Relaxed structures: amorphous SiO2/HfO2 with an oxide layer of 50% Al and 50% Ce

Each slab has the added oxide between SiO2 below and HfO2 above. Learned potentials melted, quenched and relaxed it. DFT then relaxed only its middle, for up to 12 steps.

A slab (Al4Ce4Hf24O110Si24), relaxed in r2SCAN:
166
Lattice="10.5 0 0 0 10.5 0 0 0 29" pbc="T T F"
O 9.89 1.242 5.332
O 2.17 0.05 5.373
O 4.675 0.869 5.398
O 7.197 1.579 5.575
O 4.207 8.718 5.734
O 5.341 3.475 5.853
Si 0.76 0.581 6.026
Si 3.661 10.243 6.003
Si 5.706 1.906 6.118
O 4.379 6.017 6.112
O 2.787 3.875 6.215
Si 8.631 1.666 6.325
Si 4.265 4.461 6.567
Si 4.683 7.5 6.725
O 0.191 9.733 6.732
O 8.65 3.185 6.915
O 0.354 4.46 6.883
O 1.183 1.843 6.951
O 6.298 7.531 6.987
Si 1.56 3.396 7.162
O 8.454 5.859 7.289
Si 9.352 4.511 7.518
O 8.646 0.603 7.568
O 3.704 10.429 7.628
O 5.608 1.663 7.735
Si 7.62 7.162 7.874
O 8.622 8.437 7.87
Si 9.533 9.768 7.875
O 3.813 7.754 8.081
O 4.452 4.374 8.191
Si 4.726 0.668 8.658
O 2.054 3.38 8.707
O 9.582 4.357 9.114
Si 3.242 4.322 9.29
O 2.555 5.783 9.288
O 10.255 10.039 9.299
O 5.763 10.055 9.266
O 6.998 6.893 9.374
Si 3.163 7.253 9.455
O 3.888 1.291 9.878
O 1.946 8.104 10.099
O 4.415 7.209 10.503
Si 9.958 4.805 10.635
O 0.069 6.314 10.631
O 8.038 10.258 10.59
O 3.888 4.064 10.726
Si 6.057 7.106 10.682
Si 6.473 10.015 10.731
Si 9.621 10.043 10.78
Si 0.832 7.615 11.211
Si 4.037 0.834 11.446
O 0.615 3.912 11.415
O 8.595 4.674 11.441
O 6.313 8.546 11.392
O 10.074 8.646 11.45
O 5.622 0.515 11.65
O 10.08 0.71 11.806
O 6.233 6.053 11.839
O 3.202 10.037 11.865
O 5.987 3.309 12.244
Si 4.377 3.558 12.186
Al 7.137 4.674 12.299
O 3.661 2.09 12.377
O 1.548 7.57 12.669
O 7.675 1.404 13.025
Si 9.241 1.283 13.09
Si 0.507 3.842 13.061
Ce 3.854 8.321 13.05
O 9.867 2.727 13.386
O 3.989 4.563 13.38
O 0.025 5.309 13.553
O 1.753 3.225 13.911
Al 6.852 2.581 14.014
O 7.384 4.342 14.004
O 5.596 9.396 14.266
O 9.649 0.373 14.399
Ce 10.174 7.166 14.448
O 8.215 8.24 14.428
O 3.116 9.83 14.647
Ce 1.446 0.917 14.735
O 3.631 7.238 14.724
O 5.318 2.235 14.845
Si 6.97 9.022 15.109
Ce 3.464 3.966 15.378
O 7.943 2.531 15.612
O 7.243 0.019 15.68
Hf 4.799 0.437 15.66
O 3.043 1.742 15.811
O 1.212 6.834 15.874
Al 8.815 0.991 15.96
Hf 7.804 4.569 15.978
O 9.336 5.783 16.016
O 0.932 9.46 16.033
O 6.05 5.581 16.095
Hf 2.732 8.323 16.208
O 0.171 1.777 16.256
O 6.38 8.183 16.366
O 1.713 4.329 16.585
Si 5.838 6.847 17.102
O 3.631 9.881 17.148
Al 0.873 2.929 17.37
O 5.337 1.048 17.527
O 4.238 7.133 17.457
O 9.132 0.21 17.57
Hf 0.414 5.963 17.592
O 4.265 3.938 17.663
O 9.653 7.611 17.849
O 7.332 3.985 17.878
O 10.089 4.023 17.895
Hf 0.24 9.413 18.002
O 1.758 7.881 18.096
Hf 5.748 2.736 18.306
O 6.753 6.656 18.423
O 2.014 2.466 18.604
Hf 3.441 0.36 18.998
O 1.593 10.412 18.955
O 1.836 5.588 19.093
Hf 3.053 3.994 19.323
Hf 3.296 7.259 19.329
Hf 8.242 7.583 19.345
Hf 8.21 0.375 19.42
Hf 8.709 3.739 19.366
O 7.137 9.261 19.378
O 7.18 2.116 19.559
O 9.695 2.084 19.833
O 4.384 2.239 19.78
O 9.351 5.697 19.76
O 4.108 9.114 19.776
O 9.669 9.264 19.814
O 4.346 5.638 19.863
O 3.174 0.417 21.46
O 8.424 0.415 21.454
O 3.183 3.91 21.459
O 8.434 3.904 21.456
O 3.176 7.42 21.463
O 8.428 7.414 21.456
O 0.461 3.912 21.648
O 5.711 3.912 21.648
O 0.452 0.415 21.654
O 5.702 0.413 21.656
O 0.454 7.414 21.655
O 5.703 7.415 21.657
Hf 4.589 2.164 21.943
Hf 9.839 2.164 21.94
Hf 4.594 5.661 21.944
Hf 9.845 5.66 21.939
Hf 4.587 9.165 21.949
Hf 9.839 9.165 21.941
Hf 1.923 0.415 23.045
Hf 7.175 0.413 23.041
Hf 1.927 3.912 23.042
Hf 7.178 3.909 23.039
Hf 1.925 7.414 23.045
Hf 7.178 7.412 23.041
O 3.218 2.164 23.417
O 8.468 2.159 23.414
O 3.221 5.663 23.413
O 8.472 5.658 23.407
O 3.216 9.169 23.421
O 8.468 9.164 23.411
O 0.775 2.167 23.47
O 6.027 2.165 23.469
O 0.781 5.661 23.468
O 6.033 5.66 23.469
O 0.775 9.165 23.468
O 6.028 9.163 23.471

A slab (Al4Ce4Hf24O110Si24), relaxed in r2SCAN:
166
Lattice="10.5 0 0 0 10.5 0 0 0 29" pbc="T T F"
O 2.688 8.373 5.202
O 5.634 8.903 5.242
O 8.114 7.74 5.299
O 8.917 5.226 5.534
O 0.233 7.231 5.524
O 9.83 2.774 5.747
O 2.514 5.866 5.872
Si 4.132 8.754 5.904
O 1.936 1.716 6.022
O 7.098 3.295 5.951
Si 9.237 6.753 5.962
Si 1.753 7.309 6.05
Si 7.04 8.724 6.046
O 4.581 2.198 6.212
Si 8.638 3.799 6.248
O 4.945 4.82 6.193
O 7.721 10.191 6.265
O 3.812 10.216 6.512
O 10.269 0.332 6.618
Si 0.407 1.832 6.574
Si 5.612 3.394 6.616
Si 3.354 1.25 6.723
Si 3.883 5.871 6.767
O 4.424 7.41 6.792
Si 8.854 0.055 7.378
O 9.16 6.843 7.585
O 6.888 8.104 7.568
O 1.863 7.658 7.669
O 8.757 3.938 7.875
O 0.353 2.418 8.112
O 8.46 1.379 8.228
O 5.71 3.415 8.22
O 3.043 1.366 8.292
O 3.432 5.638 8.322
Si 8.254 7.881 8.44
O 9.001 9.326 8.422
Si 9.342 2.672 8.706
Si 2.546 6.866 8.947
O 3.784 7.814 9.459
Si 2.339 1.017 9.763
Si 5.702 2.979 9.776
O 8.004 7.575 9.955
O 5.496 1.416 10.132
O 9.546 3.089 10.25
O 3.184 10.218 10.152
O 0.84 0.477 10.284
O 1.729 6.52 10.276
O 7.115 3.402 10.401
O 4.675 3.912 10.596
Si 3.948 8.915 10.589
O 2.608 2.291 10.733
O 5.979 6.211 10.836
O 5.428 9.395 11.01
Si 8.441 3.848 11.146
O 8.538 5.447 11.215
Si 7.489 6.696 11.171
Si 5.599 0.485 11.489
Si 5.082 5.095 11.599
Si 2.459 6.708 11.731
Si 0.445 0.159 11.89
O 3.142 8.228 11.897
O 3.674 5.727 12.051
O 6.953 0.704 12.305
Si 2.126 2.415 12.284
O 0.355 9.101 12.322
O 9.736 1.05 12.409
O 0.694 3.263 12.379
O 4.374 0.745 12.53
O 7.52 7.523 12.542
O 1.757 0.845 12.76
O 8.386 3.454 12.764
O 1.282 6.357 12.775
O 5.977 4.666 12.865
O 2.869 3.346 13.37
Al 9.832 2.471 13.495
Al 0.665 7.898 13.573
Al 1.448 4.471 13.668
Si 7.14 4.111 13.844
Ce 3.549 9.81 13.97
Hf 7.122 0.798 14.294
Hf 7.948 7.572 14.425
O 5.69 9.687 14.407
O 6.668 2.756 14.519
O 10.439 3.867 14.548
O 2.007 8.499 14.513
O 9.888 7.2 14.557
O 7.793 5.338 14.685
O 9.056 1.481 14.871
O 1.96 5.46 15.055
O 8.278 9.524 15.052
O 6.583 7.487 15.869
Al 9.386 0.116 15.965
Ce 10.203 5.362 16.134
O 5.073 5.067 16.193
O 3.861 9.265 16.151
O 0.495 10.092 16.163
O 6.444 0.737 16.275
Hf 3.137 5.027 16.574
Hf 5.74 9.242 16.562
O 1.251 4.061 17.099
Ce 1.802 8.899 17.216
Hf 6.436 5.951 17.276
O 8.455 6.099 17.448
O 0.356 7.011 17.368
O 8.745 0.303 17.66
O 3.027 6.662 17.695
O 7.691 3.287 17.912
O 3.467 3.512 17.946
O 2.681 0.19 18.025
Hf 6.985 1.402 18.099
O 5.558 7.614 18.097
O 5.684 10.171 18.413
Hf 1.565 3.438 18.97
O 5.515 5.317 19.082
O 0.409 9.077 19.081
O 0.091 2.076 19.198
Ce 9.584 7.054 19.224
O 0.084 4.796 19.267
Hf 4.021 0.243 19.394
O 5.464 1.93 19.353
Hf 4.114 6.938 19.352
Hf 9.674 0.048 19.477
Hf 8.97 3.564 19.459
Hf 4.565 3.651 19.58
O 3.352 8.769 19.845
O 8.144 1.64 19.945
O 8.434 8.9 19.899
O 2.924 2.038 20.006
O 2.959 5.13 19.975
O 8.169 5.323 20.021
O 4.188 0.051 21.597
O 9.437 0.053 21.596
O 4.183 3.561 21.594
O 9.434 3.553 21.596
O 4.189 7.053 21.594
O 9.438 7.056 21.594
O 1.662 0.055 21.792
O 6.912 0.053 21.788
O 1.658 3.554 21.791
O 6.909 3.554 21.791
O 1.664 7.056 21.786
O 6.913 7.056 21.793
Hf 2.774 1.805 22.081
Hf 8.026 1.804 22.08
Hf 2.777 5.305 22.078
Hf 8.025 5.304 22.08
Hf 2.781 8.805 22.08
Hf 8.03 8.805 22.081
Hf 0.192 0.052 23.18
Hf 5.445 0.052 23.178
Hf 0.188 3.553 23.18
Hf 5.438 3.554 23.178
Hf 0.195 7.054 23.175
Hf 5.442 7.054 23.18
O 4.149 1.81 23.549
O 1.338 1.803 23.607
O 6.588 1.803 23.603
O 9.397 1.805 23.553
O 1.339 5.305 23.601
O 4.146 5.307 23.555
O 6.587 5.303 23.604
O 9.398 5.307 23.551
O 1.345 8.803 23.603
O 4.154 8.803 23.554
O 6.595 8.806 23.605
O 9.404 8.806 23.554

A slab (Al4Ce4Hf24O110Si24), relaxed in r2SCAN:
166
Lattice="10.5 0 0 0 10.5 0 0 0 29" pbc="T T F"
O 8.064 9.692 5.115
O 6.904 7.275 5.357
O 8.141 2.042 5.557
O 1.685 6.778 5.626
O 9.667 7.594 5.631
O 1.143 9.414 5.62
O 4.306 6.373 5.753
Si 8.178 8.204 5.821
O 1.596 1.596 5.934
O 2.412 4.269 5.994
Si 8.206 0.493 6.11
Si 0.683 7.931 6.154
O 10.346 3.455 6.309
Si 2.838 5.842 6.28
Si 5.647 7.048 6.409
Si 0.858 0.258 6.502
O 9.749 0.4 6.624
Si 1.409 3.101 6.567
Si 8.802 3.103 6.633
O 8.108 4.556 6.808
O 5.395 8.51 7.138
O 6.993 0.261 7.205
O 7.948 8.412 7.441
O 6.148 6.028 7.557
O 0.767 7.976 7.785
O 2.857 6.079 7.874
Si 6.639 9.309 7.873
O 8.52 2.298 8.03
O 1.36 10.481 8.025
Si 7.375 5.182 8.125
O 1.627 2.932 8.154
Si 0.899 9.18 8.875
O 6.852 3.969 9.059
O 8.333 6.103 9.05
Si 7.757 2.658 9.418
Si 3.342 5.627 9.367
O 6.372 9.408 9.441
O 9.911 9.568 9.463
Si 2.146 2.893 9.676
O 3.272 4.046 9.655
O 6.749 1.502 9.829
O 4.858 6.011 9.822
O 2.9 1.523 10.125
O 1.875 8.91 10.115
Si 6.547 0.086 10.549
O 2.392 6.308 10.495
O 8.798 2.865 10.651
O 0.901 3.282 10.662
Si 8.469 6.333 10.655
Si 9.325 9.338 10.96
O 9.602 5.283 11.142
O 9.004 7.773 11.079
O 5.113 0.239 11.286
Si 5.465 5.732 11.308
O 7.979 10.219 11.289
Si 9.987 3.72 11.352
O 7.006 6.198 11.356
Si 3.65 0.954 11.476
Si 1.645 9.213 11.707
O 0.105 9.665 11.924
O 5.381 4.281 11.968
Si 2.739 6.526 12.061
O 2.683 10.341 12.147
O 4.389 6.612 12.292
O 3.699 2.16 12.521
O 2.01 7.87 12.547
O 2.262 5.209 12.904
O 10.142 3.584 12.979
O 6.739 8.512 13.239
Ce 4.108 3.856 13.673
Al 0.866 4.609 13.825
O 6.707 0.588 14.024
Si 7.47 9.668 14.098
O 9.073 9.818 14.117
O 0.145 6.104 14.334
Ce 5.996 7.103 14.733
O 1.52 3.343 14.912
O 4.946 5.228 14.96
O 7.111 3.015 15.09
O 8.039 6.392 15.069
Al 5.959 1.637 15.177
O 4.26 2.095 15.204
O 1.353 10.313 15.189
Al 10.199 9.757 15.432
Ce 9.03 2.966 15.506
Si 9.588 6.454 15.487
O 7.177 9.022 15.609
Ce 2.21 1.488 15.988
O 9.805 0.973 16.248
O 9.981 7.973 16.196
O 4.82 8.002 16.295
O 9.753 4.955 16.351
O 6.141 0.961 16.76
Al 6.912 9.944 16.988
O 3.101 0.166 17.694
O 8.705 2.895 17.927
O 8.388 9.848 17.979
O 0.74 2.721 18.066
O 3.447 2.886 18.061
O 3.438 6.159 18.14
O 5.99 6.188 18.2
O 0.696 6.374 18.248
O 8.711 6.382 18.229
Hf 4.716 7.778 18.213
O 0.51 9.859 18.189
O 5.928 2.966 18.317
O 5.788 9.644 18.34
Hf 9.867 1.111 18.402
Hf 4.726 1.226 18.443
Hf 9.905 4.673 18.448
Hf 9.938 8.042 18.463
Hf 4.642 4.562 18.628
O 3.166 8.279 19.486
Hf 2.062 9.98 19.568
Hf 2.069 2.832 19.68
Hf 7.356 2.854 19.701
Hf 7.335 6.346 19.735
Hf 2.083 6.383 19.672
Hf 7.267 9.777 19.81
O 8.454 1.093 19.85
O 8.483 4.547 19.913
O 3.265 1.123 19.995
O 3.222 4.549 20.044
O 8.509 8.163 19.95
O 0.678 1.125 20.098
O 5.954 1.072 20.126
O 0.706 4.555 20.084
O 0.723 8.104 20.133
O 5.959 4.623 20.218
O 5.961 7.988 20.161
O 1.852 2.843 21.82
O 7.107 2.839 21.829
O 1.856 6.338 21.82
O 7.107 6.333 21.825
O 1.852 9.836 21.82
O 7.101 9.842 21.827
O 4.577 2.839 22.014
O 9.828 2.843 22.025
O 4.58 6.339 22.022
O 9.828 6.342 22.017
O 4.576 9.841 22.022
O 9.821 9.839 22.012
Hf 0.437 1.089 22.3
Hf 5.692 1.091 22.311
Hf 0.443 4.593 22.306
Hf 5.694 4.588 22.308
Hf 0.441 8.092 22.302
Hf 5.69 8.09 22.308
Hf 3.104 2.838 23.404
Hf 8.355 2.84 23.415
Hf 3.104 6.338 23.408
Hf 8.357 6.339 23.41
Hf 3.101 9.838 23.407
Hf 8.355 9.838 23.409
O 1.805 1.089 23.773
O 4.246 1.093 23.832
O 7.058 1.093 23.788
O 9.5 1.085 23.828
O 1.806 4.594 23.783
O 4.248 4.585 23.827
O 7.058 4.589 23.786
O 9.502 4.594 23.833
O 1.808 8.091 23.777
O 4.25 8.088 23.833
O 7.061 8.088 23.779
O 9.503 8.091 23.83

A slab (Al4Ce4Hf24O110Si24), relaxed in r2SCAN:
166
Lattice="10.5 0 0 0 10.5 0 0 0 29" pbc="T T F"
O 3.106 8.949 5.162
O 0.48 10.253 5.191
O 5.95 8.423 5.314
O 4.925 0.256 5.643
Si 4.584 9.181 5.84
O 8.492 9.428 5.75
O 8.967 1.576 5.892
Si 1.683 9.349 5.885
O 7.892 6.78 5.988
Si 9.61 0.079 6.07
Si 7.364 8.308 6.158
O 0.907 7.991 6.279
O 6.48 2.259 6.406
O 8.209 4.13 6.582
O 10.202 5.732 6.701
Si 5.309 1.259 6.847
Si 8.014 2.541 6.814
Si 8.597 5.654 6.932
O 3.987 2.076 7.215
O 2.145 10.183 7.197
Si 0.682 6.831 7.357
O 4.511 8.769 7.434
O 10.131 0.107 7.627
O 2.105 6.207 7.729
O 7.072 8.589 7.741
O 5.833 0.377 8.11
Si 1.116 0.447 8.19
O 1.533 2.036 8.175
O 8.243 2.182 8.386
Si 3.064 2.583 8.414
Si 5.747 9.278 8.38
O 3.358 4.165 8.481
O 8.265 6.064 8.482
O 0.012 7.313 8.762
Si 2.675 5.5 9.048
O 3.902 6.454 9.549
Si 9.142 6.924 9.538
O 1.349 0.065 9.746
O 5.057 8.821 9.766
O 3.419 2.203 9.93
Si 8.55 2.259 10.014
O 8.202 8.123 10.059
O 9.747 1.266 10.388
O 2.024 4.765 10.424
O 8.94 3.723 10.582
Si 4.412 7.564 10.63
O 9.622 6.131 10.852
Si 0.73 0.962 10.977
O 7.29 1.813 11.011
Si 2.712 3.273 10.988
Si 7.197 8.299 11.304
O 6.711 9.826 11.292
O 1.419 2.39 11.418
O 5.884 7.262 11.393
Si 8.955 4.913 11.713
O 3.255 7.622 11.73
O 4.007 3.61 11.881
Si 7.139 0.593 12.177
O 7.413 5.161 12.16
O 0.756 0.055 12.261
Ce 5.991 3.392 12.643
O 7.925 7.919 12.688
Ce 1.645 6.434 12.909
O 8.437 0.228 13.003
O 9.95 4.874 12.996
O 5.957 1.168 13.138
O 0.513 8.152 13.256
O 2.548 4.771 13.539
Si 0.951 9.685 13.6
O 7.75 3.134 13.837
Ce 6.54 6.895 13.85
O 2.555 9.696 13.926
O 5.313 5.157 14.013
O 5.065 8.456 14.079
Al 8.774 10.297 14.645
O 4.443 2.744 14.705
Al 3.827 4.422 14.665
Si 3.599 8.744 14.736
Al 9.819 5.019 14.759
O 0.011 10.287 14.764
O 2.876 7.31 14.999
O 0.773 5.783 15.22
O 8.555 6.27 15.181
Si 8.162 2.728 15.349
O 7.98 8.825 15.361
O 7.96 1.109 15.537
O 9.557 3.512 15.643
Ce 5.365 1.245 15.739
Si 8.845 7.623 16.062
O 3.929 9.63 16.08
O 6.9 3.242 16.266
O 3.362 4.936 16.258
Al 2.055 6.285 16.293
O 10.339 8.087 16.374
O 4.752 2.314 17.522
O 8.206 7.458 17.576
O 2.15 7.688 17.604
O 5.587 10.445 17.836
O 1.778 2.688 17.883
O 1.571 5.258 17.872
O 5.377 7.863 17.903
O 8.908 2.496 17.986
O 8.867 5.017 17.987
Hf 0.26 9.141 18.017
O 8.89 10.073 18.009
O 1.889 10.311 17.965
Hf 3.484 3.902 18.088
O 5.397 4.904 18.122
Hf 3.677 9.068 18.096
Hf 7.195 3.844 18.189
Hf 0.037 3.74 18.291
Hf 7.058 9.041 18.334
O 0.043 7.632 19.332
Hf 8.871 1.11 19.433
Hf 1.852 1.276 19.429
Hf 5.237 1.268 19.418
Hf 8.797 6.428 19.435
Hf 1.843 6.521 19.445
Hf 5.332 6.467 19.437
O 6.938 2.358 19.502
O 3.576 2.427 19.707
O 3.579 7.639 19.667
O 0.11 2.364 19.773
O 3.463 5.118 19.795
O 7.105 7.653 19.797
O 3.682 10.335 19.795
O 0.07 5.102 19.917
O 7.154 5.13 19.91
O 0.118 10.36 19.861
O 7.102 10.356 19.914
O 1.836 1.002 21.547
O 5.337 1.002 21.55
O 8.837 1.003 21.55
O 1.838 6.254 21.556
O 5.337 6.25 21.553
O 8.841 6.254 21.553
O 1.841 3.727 21.745
O 5.339 3.723 21.747
O 1.84 8.975 21.748
O 5.34 8.973 21.745
O 8.839 8.975 21.747
O 8.84 3.727 21.75
Hf 0.09 4.842 22.038
Hf 3.59 4.841 22.035
Hf 7.09 4.839 22.035
Hf 0.089 10.09 22.031
Hf 3.591 10.088 22.03
Hf 7.091 10.09 22.034
Hf 1.84 2.252 23.133
Hf 5.339 2.251 23.136
Hf 8.84 2.252 23.136
Hf 1.839 7.504 23.141
Hf 5.339 7.503 23.137
Hf 8.839 7.503 23.137
O 0.089 0.957 23.503
O 3.589 0.956 23.501
O 7.09 0.956 23.508
O 0.088 6.208 23.512
O 3.591 6.207 23.509
O 7.09 6.207 23.506
O 0.092 3.397 23.56
O 3.589 3.398 23.561
O 7.088 3.397 23.562
O 3.591 8.649 23.561
O 7.088 8.648 23.561
O 0.089 8.651 23.56

A slab (Al4Ce4Hf24O110Si24), relaxed in r2SCAN:
166
Lattice="10.5 0 0 0 10.5 0 0 0 29" pbc="T T F"
O 5.563 3.87 5.178
O 8.309 4.967 5.192
O 2.836 3.386 5.412
O 0.028 6.51 5.451
O 0.514 9.245 5.567
O 0.252 3.848 5.675
O 1.137 1.319 5.87
Si 7.028 4.199 5.88
Si 9.777 5.136 5.914
O 6.629 0.207 6.072
O 9.182 0.542 6.091
O 7.637 2.713 6.088
Si 1.472 2.885 6.148
Si 4.324 3.213 6.054
O 4.456 1.588 6.183
O 4.326 9.26 6.231
Si 0.607 7.782 6.282
Si 0.201 0.11 6.403
Si 5.103 0.162 6.624
Si 7.81 1.194 6.588
O 2.194 7.564 6.6
O 6.644 5.121 7.175
Si 3.623 8.075 7.17
O 4.559 6.758 7.384
O 4.365 4.037 7.476
O 9.522 5.233 7.501
O 10.154 7.907 7.605
O 1.792 2.909 7.74
Si 5.218 5.362 7.943
O 0.399 10.289 8.024
O 5.194 0.178 8.232
O 7.838 1.337 8.19
O 3.38 8.829 8.596
Si 10.381 8.952 8.837
Si 8.907 5.336 8.989
O 1.937 5.223 9.084
O 6.205 8.535 9.059
Si 2.086 3.573 9.193
O 7.924 6.619 9.219
Si 4.83 9.429 9.207
O 8.331 3.849 9.288
Si 7.552 2.422 9.406
O 5.999 2.843 9.511
O 5.382 5.561 9.513
O 8.917 9.095 9.519
O 3.501 2.992 9.674
O 0.926 7.972 9.722
Si 7.613 8.123 9.759
Si 1.068 6.276 10.026
O 10.089 5.655 10.055
O 1.136 3.023 10.395
Si 4.797 2.901 10.603
O 4.481 9.653 10.726
O 7.863 1.747 10.833
Si 5.377 5.584 11.118
O 2.216 0.603 11.17
O 1.831 6.353 11.429
O 7.317 8.264 11.362
Si 1.263 1.866 11.547
O 4.727 4.22 11.579
O 10.223 1.439 11.725
O 4.892 1.729 11.655
O 4.803 7.044 11.656
Al 3.88 0.391 11.775
O 6.797 5.811 11.936
Ce 2.256 8.342 12.043
Si 8.695 1.568 12.189
Si 6.347 7.382 12.298
O 0.218 9.081 12.353
O 8.399 0.104 12.862
O 1.768 2.306 13.038
O 3.74 9.939 13.205
O 8.437 2.711 13.341
Si 9.682 9.711 13.379
O 6.174 7.832 13.809
O 2.421 7.925 14.021
O 10.432 0.345 14.338
Al 1.386 1.37 14.418
O 9.031 8.627 14.378
Hf 8.173 4.206 14.695
Al 3.295 9.273 14.746
O 9.042 6 14.769
O 6.367 5.124 14.949
O 2.43 0.195 15.332
Si 9.09 7.445 15.477
Ce 5.579 6.821 15.618
Ce 8.933 1.247 15.948
O 9.585 3.508 15.943
O 1.006 2.115 15.975
O 7.243 2.968 16.121
O 4.165 8.533 16.097
O 7.702 7.582 16.398
O 10.325 7.722 16.49
O 7.813 10.346 16.793
Al 1.767 0.75 16.867
O 0.087 0.22 17.473
O 2.615 1.95 17.924
Ce 0.381 3.436 17.878
O 5.617 7.356 17.91
Hf 7.356 3.565 18.016
O 5.553 4.729 17.99
O 9.021 4.873 18.05
O 2.261 7.378 18.016
Hf 7.293 8.781 18.039
O 2.351 9.932 17.991
O 2.337 4.579 18.131
Hf 0.572 8.62 18.076
O 5.545 9.89 18.147
O 8.755 2.096 18.333
Hf 3.934 8.541 18.278
O 5.873 2.272 18.573
Hf 4.021 3.344 18.614
O 9.164 9.044 18.707
Hf 9.432 0.464 19.45
O 0.315 7.132 19.514
O 0.522 1.91 19.595
Hf 2.146 6.024 19.564
Hf 5.722 6.051 19.584
O 7.491 7.186 19.558
Hf 5.555 0.654 19.673
Hf 2.222 0.778 19.686
Hf 9.158 5.987 19.695
O 3.977 7.134 19.82
O 0.428 4.688 20.047
O 7.431 10.327 19.968
O 3.886 1.947 20.084
O 3.99 4.643 20.122
O 7.379 4.599 20.057
O 0.637 9.869 20.069
O 3.896 9.858 20.066
O 5.707 0.549 21.732
O 2.203 0.552 21.733
O 9.206 0.553 21.733
O 2.212 5.802 21.746
O 5.71 5.801 21.746
O 9.213 5.806 21.752
O 2.206 3.275 21.938
O 5.71 3.274 21.935
O 9.209 3.278 21.941
O 2.211 8.522 21.93
O 5.709 8.52 21.931
O 9.21 8.525 21.939
Hf 0.459 4.393 22.234
Hf 3.959 4.39 22.226
Hf 7.459 4.392 22.231
Hf 0.461 9.64 22.215
Hf 3.96 9.638 22.212
Hf 7.458 9.638 22.216
Hf 2.206 1.8 23.321
Hf 5.707 1.8 23.32
Hf 9.206 1.8 23.322
Hf 2.212 7.056 23.328
Hf 5.71 7.054 23.329
Hf 9.212 7.057 23.335
O 0.454 0.505 23.69
O 3.957 0.507 23.684
O 7.456 0.505 23.689
O 0.467 5.759 23.709
O 3.962 5.759 23.701
O 7.46 5.759 23.706
O 0.464 8.203 23.748
O 3.961 8.204 23.749
O 0.457 2.947 23.755
O 3.957 2.948 23.75
O 7.456 2.947 23.754
O 7.458 8.202 23.75
